Relaxed structures: P-4m2 CdZnTe2(100) [zincblende (110)] on P42/mnm CoF2(100)

1 cell of CdZnTe2(100) on 2 of CoF2(100), with [010] along [010]; the film is strained by +4.5% and −0.4% in the plane and −1.0% along its normal. The learned potential PET-MAD placed the film on the substrate, for up to three pairs of terminations. DFT then relaxed up to 6 Å on each side of the interface, with the rest of the substrate held and the rest of the film rigid, and the same atoms of each slab alone.

The interface (5 Cd, 16 Co, 32 F, 10 Te and 5 Zn atoms), relaxed in r2SCAN+rVV10:
68
Lattice="0 4.6316 0 -6.3578 0 0 0 0 53.76" pbc="T T F"
F -3.182 1.695 7.034
F -0.003 1.695 7.034
Co -4.77 2.273 7.99
Co -1.591 2.273 7.99
F -3.179 3.332 8.866
F 0 3.332 8.866
F -4.769 0.962 9.486
F -1.59 0.962 9.486
Co -3.179 0.003 10.367
Co -0.001 0.003 10.367
F -4.77 3.704 11.266
F -1.591 3.704 11.266
F -3.179 1.393 11.802
F 0 1.393 11.802
Co -4.768 2.316 12.707
Co -1.589 2.316 12.707
F -3.179 3.226 13.618
F 0 3.226 13.618
F -4.768 0.91 14.113
F -1.589 0.91 14.113
Co -3.179 0 15.023
Co 0 0 15.023
F -4.768 3.721 15.934
F -1.589 3.721 15.934
F -3.179 1.405 16.429
F 0 1.405 16.429
Co -4.768 2.316 17.339
Co -1.589 2.316 17.339
F -3.179 3.226 18.249
F 0 3.226 18.249
F -4.768 0.91 18.745
F -1.589 0.91 18.745
Co -3.179 0 19.655
Co 0 0 19.655
F -4.775 3.694 20.545
F -1.582 3.704 20.541
F -6.355 1.374 21.116
F -3.179 1.369 21.109
Co -4.778 2.31 22
Co -1.576 2.339 21.988
F -3.189 3.291 22.778
F -6.341 3.296 22.893
F -4.746 0.98 23.529
F -1.598 1.01 23.464
Co -3.133 4.586 24.271
Co -0.016 0.028 24.416
F -1.64 3.742 25.141
F -4.627 3.709 25.231
Te -0.002 1.289 26.85
Zn -5.131 3.6 27.233
Cd -1.748 1.201 29.038
Te -3.354 3.527 29.134
Te -6.318 1.229 31.246
Zn -4.914 3.547 31.291
Cd -1.725 1.225 33.459
Te -3.383 3.541 33.456
Te -6.303 1.228 35.651
Zn -4.89 3.544 35.651
Cd -1.725 1.225 37.846
Te -3.383 3.541 37.844
Te -6.303 1.228 40.038
Zn -4.89 3.544 40.039
Cd -1.725 1.225 42.234
Te -3.383 3.541 42.231
Te -6.291 1.233 44.43
Zn -4.87 3.548 44.461
Cd -2.189 1.234 46.051
Te -3.562 3.548 46.727

The strained slab of P-4m2 CdZnTe2(100) [zincblende (110)] alone (5 Cd, 10 Te and 5 Zn atoms), relaxed in r2SCAN+rVV10:
20
Lattice="0 4.6316 0 -6.3578 0 0 0 0 33.6" pbc="T T F"
Te -0.062 1.244 6.775
Zn -5.345 3.559 7.526
Cd -1.706 1.238 9.063
Te -3.365 3.554 9.234
Te -6.328 1.229 11.337
Zn -4.915 3.544 11.402
Cd -1.721 1.222 13.556
Te -3.379 3.538 13.553
Te -6.299 1.226 15.748
Zn -4.886 3.541 15.749
Cd -1.721 1.222 17.944
Te -3.379 3.538 17.941
Te -6.299 1.226 20.136
Zn -4.886 3.541 20.136
Cd -1.721 1.222 22.331
Te -3.379 3.538 22.328
Te -6.287 1.23 24.528
Zn -4.866 3.545 24.558
Cd -2.185 1.231 26.148
Te -3.558 3.545 26.825

The interface (5 Cd, 16 Co, 32 F, 10 Te and 5 Zn atoms), relaxed in r2SCAN+rVV10:
68
Lattice="0 4.6316 0 -6.3578 0 0 0 0 53.76" pbc="T T F"
F -3.182 1.695 6.908
F -0.003 1.695 6.908
Co -4.77 2.273 7.863
Co -1.591 2.273 7.863
F -3.179 3.332 8.74
F 0 3.332 8.74
F -4.769 0.962 9.36
F -1.59 0.962 9.36
Co -3.179 0.003 10.24
Co -0.001 0.003 10.24
F -4.77 3.704 11.139
F -1.591 3.704 11.139
F -3.179 1.393 11.675
F 0 1.393 11.675
Co -4.768 2.316 12.581
Co -1.589 2.316 12.581
F -3.179 3.226 13.491
F 0 3.226 13.491
F -4.768 0.91 13.987
F -1.589 0.91 13.987
Co -3.179 0 14.897
Co 0 0 14.897
F -4.768 3.721 15.807
F -1.589 3.721 15.807
F -3.179 1.405 16.302
F 0 1.405 16.302
Co -4.768 2.316 17.213
Co -1.589 2.316 17.213
F -3.179 3.226 18.123
F 0 3.226 18.123
F -4.768 0.91 18.618
F -1.589 0.91 18.618
Co -3.179 0 19.529
Co 0 0 19.529
F -4.763 3.698 20.409
F -1.595 3.693 20.414
F -3.178 1.376 20.993
F -0.002 1.361 20.998
Co -4.754 2.34 21.865
Co -1.604 2.325 21.878
F -0.005 3.309 22.642
F -3.174 3.326 22.753
F -4.761 1.046 23.379
F -1.587 1.026 23.42
Co -6.324 4.611 24.127
Co -3.196 0.018 24.316
F -1.48 3.729 25.032
F -4.837 3.777 25.036
Te -3.212 1.29 26.861
Cd -1.753 3.6 27.339
Zn -4.626 1.21 29.069
Te -6.003 3.539 29.111
Te -3.107 1.246 31.275
Cd -1.452 3.565 31.297
Zn -4.608 1.245 33.475
Te -6.021 3.56 33.474
Te -3.101 1.241 35.667
Cd -1.443 3.557 35.67
Zn -4.608 1.245 37.862
Te -6.021 3.56 37.862
Te -3.101 1.241 40.055
Cd -1.443 3.557 40.057
Zn -4.608 1.245 42.25
Te -6.021 3.56 42.249
Te -3.048 1.253 44.395
Cd -1.378 3.569 44.531
Zn -5.033 1.258 46.096
Te -6.112 3.574 46.836

The strained slab of P-4m2 CdZnTe2(100) [zincblende (110)] alone (5 Cd, 10 Te and 5 Zn atoms), relaxed in r2SCAN+rVV10:
20
Lattice="0 4.6316 0 -6.3578 0 0 0 0 33.6" pbc="T T F"
Te -3.282 1.255 6.778
Cd -1.918 3.572 7.464
Zn -4.606 1.254 9.035
Te -6.023 3.571 9.087
Te -3.111 1.248 11.26
Cd -1.449 3.562 11.298
Zn -4.599 1.241 13.461
Te -6.011 3.557 13.46
Te -3.091 1.238 15.653
Cd -1.433 3.554 15.655
Zn -4.599 1.241 17.848
Te -6.011 3.557 17.848
Te -3.091 1.238 20.04
Cd -1.433 3.554 20.043
Zn -4.599 1.241 22.235
Te -6.011 3.557 22.235
Te -3.039 1.25 24.381
Cd -1.369 3.566 24.517
Zn -5.024 1.254 26.082
Te -6.102 3.571 26.822
